Relaxed structures: Fm-3m Na2Se(111) on F-43m ZnSe(111)A

3 cells of Na2Se(111) on 4 of ZnSe(111)A, with [11-2] along [10-1]; the film is strained by −3.2% and −3.2% in the plane and +2.2% along its normal. The learned potential PET-MAD placed the film on the substrate, for up to three pairs of terminations. DFT then relaxed up to 6 Å on each side of the interface, with the rest of the substrate held and the rest of the film rigid, and the same atoms of each slab alone.

The interface (30 Na, 43 Se and 28 Zn atoms), relaxed in r2SCAN+rVV10:
101
Lattice="7.9828 0 0 -3.9914 6.9133 0 0 0 53.76" pbc="T T F"
Zn 5.972 1.14 6.571
Se -1.987 5.759 7.237
Se -0.062 2.266 7.335
Se 4.044 2.282 7.364
Se 2.007 5.814 7.369
Zn 1.977 3.442 8.102
Zn -1.993 3.614 8.286
Zn -3.844 6.835 8.287
Zn -0.131 6.833 8.29
Se 1.993 3.455 10.581
Se -1.996 3.461 10.711
Se -3.987 6.91 10.713
Se -0.004 6.912 10.716
Zn 1.996 1.152 11.485
Zn 5.987 1.152 11.485
Zn 0 4.609 11.485
Zn 3.991 4.609 11.485
Se 1.996 1.152 13.929
Se 5.987 1.152 13.929
Se 0 4.609 13.929
Se 3.991 4.609 13.929
Zn 0 2.304 14.744
Zn 3.991 2.304 14.744
Zn -1.996 5.761 14.744
Zn 1.996 5.761 14.744
Se 0 2.304 17.188
Se 3.991 2.304 17.188
Se -1.996 5.761 17.188
Se 1.996 5.761 17.188
Zn 0 0 18.003
Zn 3.991 0 18.003
Zn -1.996 3.457 18.003
Zn 1.996 3.457 18.003
Se 0 0 20.447
Se 3.991 0 20.447
Se -1.996 3.457 20.447
Se 1.996 3.457 20.447
Zn 1.996 1.152 21.262
Zn 5.987 1.152 21.262
Zn 0 4.609 21.262
Zn 3.991 4.609 21.262
Se 2.014 1.094 23.686
Se 6.065 1.205 23.717
Se 0.002 4.617 23.701
Se 3.9 4.622 23.701
Zn 3.998 2.29 24.382
Zn -2.035 5.692 24.496
Zn 0.128 2.337 24.586
Zn 1.927 5.833 24.602
Se 3.996 2.211 26.881
Se -2.265 5.585 26.906
Se 0.34 2.283 27.033
Se 1.9 6.034 27.023
Zn -1.798 3.259 27.053
Zn 2.297 3.78 27.677
Zn -0.329 6.737 27.691
Na 4.005 6.889 28.855
Na 0.028 4.245 29.371
Na 4.318 2.102 29.649
Se 2.776 4.294 30.241
Se -1.06 6.699 30.233
Se -1.152 2.069 30.599
Na 1.492 1.99 31.375
Na -2.513 4.469 31.353
Na 1.59 6.612 31.372
Na 2.841 4.32 33.302
Na -1.099 6.664 33.306
Na -1.148 2.061 33.375
Se 1.528 2.045 34.349
Se -2.464 4.349 34.349
Se 1.528 6.654 34.349
Na 4.187 2.045 35.375
Na 0.196 4.349 35.375
Na -3.795 6.654 35.375
Na 1.526 2.044 37.298
Na -2.465 4.349 37.298
Na 1.526 6.653 37.298
Se 4.189 2.045 38.324
Se 0.197 4.349 38.324
Se -3.794 6.654 38.324
Na -1.135 2.045 39.349
Na 2.857 4.349 39.349
Na -1.135 6.654 39.349
Na 4.187 2.044 41.272
Na 0.196 4.349 41.272
Na -3.796 6.653 41.272
Se -1.133 2.045 42.298
Se 2.858 4.349 42.298
Se -1.133 6.654 42.298
Na 1.522 2.043 43.323
Na -2.469 4.347 43.323
Na 1.522 6.652 43.323
Na -1.124 2.05 45.23
Na 2.868 4.355 45.23
Na -1.124 6.659 45.23
Se 1.535 2.047 46.296
Se -2.456 4.352 46.296
Se 1.535 6.656 46.296
Na 4.193 2.046 47.255
Na 0.202 4.351 47.255
Na -3.79 6.655 47.255

The strained slab of Fm-3m Na2Se(111) alone (30 Na and 15 Se atoms), relaxed in r2SCAN+rVV10:
45
Lattice="7.9828 0 0 -3.9914 6.9133 0 0 0 32" pbc="T T F"
Na 4.189 2.05 7.067
Na 0.198 4.354 7.067
Na -3.793 6.659 7.067
Se -1.13 2.049 8.028
Se 2.861 4.354 8.028
Se -1.13 6.658 8.028
Na 1.53 2.05 9.098
Na -2.461 4.354 9.098
Na 1.53 6.659 9.098
Na -1.132 2.05 11
Na 2.859 4.354 11
Na -1.132 6.659 11
Se 1.53 2.05 12.027
Se -2.461 4.355 12.027
Se 1.53 6.659 12.027
Na 4.19 2.05 13.053
Na 0.198 4.355 13.053
Na -3.793 6.659 13.053
Na 1.528 2.049 14.975
Na -2.463 4.354 14.975
Na 1.528 6.658 14.975
Se 4.191 2.05 16.001
Se 0.2 4.355 16.001
Se -3.792 6.659 16.001
Na -1.132 2.05 17.027
Na 2.859 4.355 17.027
Na -1.132 6.659 17.027
Na 4.189 2.049 18.949
Na 0.198 4.354 18.949
Na -3.793 6.658 18.949
Se -1.131 2.05 19.976
Se 2.86 4.355 19.976
Se -1.131 6.659 19.976
Na 1.524 2.048 21.001
Na -2.467 4.352 21.001
Na 1.524 6.657 21.001
Na -1.122 2.056 22.907
Na 2.87 4.36 22.907
Na -1.122 6.665 22.907
Se 1.537 2.053 23.974
Se -2.454 4.357 23.974
Se 1.537 6.661 23.974
Na 4.195 2.051 24.933
Na 0.204 4.356 24.933
Na -3.788 6.66 24.933

The interface (30 Na, 43 Se and 28 Zn atoms), relaxed in r2SCAN+rVV10:
101
Lattice="7.9828 0 0 -3.9914 6.9133 0 0 0 56" pbc="T T F"
Se 3.997 2.266 6.688
Se -1.95 5.787 6.695
Se 1.966 5.786 6.69
Zn 4 0.006 7.668
Zn 2.423 3.704 7.716
Zn 5.571 3.703 7.717
Zn 3.998 6.431 7.716
Se 0.004 0.018 10.091
Se 3.994 0.002 10.117
Se 1.983 3.449 10.09
Se -1.98 3.45 10.094
Zn 2.017 1.144 10.914
Zn 5.972 1.144 10.913
Zn 0.002 4.631 10.913
Zn 3.991 4.611 10.923
Se 1.996 1.152 13.36
Se 5.987 1.152 13.36
Se 0 4.609 13.36
Se 3.991 4.609 13.36
Zn 0 2.304 14.175
Zn 3.991 2.304 14.175
Zn -1.996 5.761 14.175
Zn 1.996 5.761 14.175
Se 0 2.304 16.619
Se 3.991 2.304 16.619
Se -1.996 5.761 16.619
Se 1.996 5.761 16.619
Zn 0 0 17.434
Zn 3.991 0 17.434
Zn -1.996 3.457 17.434
Zn 1.996 3.457 17.434
Se 0 0 19.878
Se 3.991 0 19.878
Se -1.996 3.457 19.878
Se 1.996 3.457 19.878
Zn 1.996 1.152 20.693
Zn 5.987 1.152 20.693
Zn 0 4.609 20.693
Zn 3.991 4.609 20.693
Se 1.996 1.152 23.137
Se 5.987 1.152 23.137
Se 0 4.609 23.137
Se 3.991 4.609 23.137
Zn 3.996 2.306 23.798
Zn 0.009 2.307 23.958
Zn -1.986 5.764 23.965
Zn 1.965 5.742 24.124
Se 4.078 2.352 26.159
Se 0.108 2.28 26.431
Se -1.952 5.856 26.445
Zn -1.919 3.494 26.566
Se 1.807 5.652 26.73
Zn 3.856 6.827 26.785
Zn 3.895 0.339 27.61
Zn 2.241 3.16 27.609
Se 2.808 1.59 29.325
Na 5.187 2.04 31.288
Na -2.704 6.69 31.303
Na 1.285 4.311 31.374
Se -0.102 2.046 32.294
Se 3.936 4.377 32.307
Se -0.046 6.608 32.344
Na 2.597 2.034 33.36
Na -1.412 4.335 33.376
Na 2.607 6.66 33.376
Na -0.064 2.044 35.274
Na 3.926 4.349 35.276
Na -0.06 6.643 35.289
Se 2.598 2.041 36.325
Se -1.393 4.345 36.325
Se 2.598 6.65 36.325
Na 5.258 2.041 37.35
Na 1.266 4.345 37.35
Na -2.725 6.65 37.35
Na 2.597 2.04 39.273
Na -1.395 4.344 39.273
Na 2.597 6.649 39.273
Se 5.259 2.041 40.299
Se 1.268 4.345 40.299
Se -2.724 6.65 40.299
Na -0.064 2.041 41.324
Na 3.927 4.345 41.324
Na -0.064 6.65 41.324
Na 5.258 2.04 43.247
Na 1.266 4.344 43.247
Na -2.725 6.649 43.247
Se -0.063 2.041 44.273
Se 3.929 4.345 44.273
Se -0.063 6.65 44.273
Na 2.592 2.038 45.298
Na -1.399 4.343 45.298
Na 2.592 6.647 45.298
Na -0.054 2.046 47.205
Na 3.938 4.351 47.205
Na -0.054 6.655 47.205
Se 2.605 2.043 48.271
Se -1.386 4.348 48.271
Se 2.605 6.652 48.271
Na 5.263 2.042 49.23
Na 1.272 4.346 49.23
Na -2.719 6.651 49.23
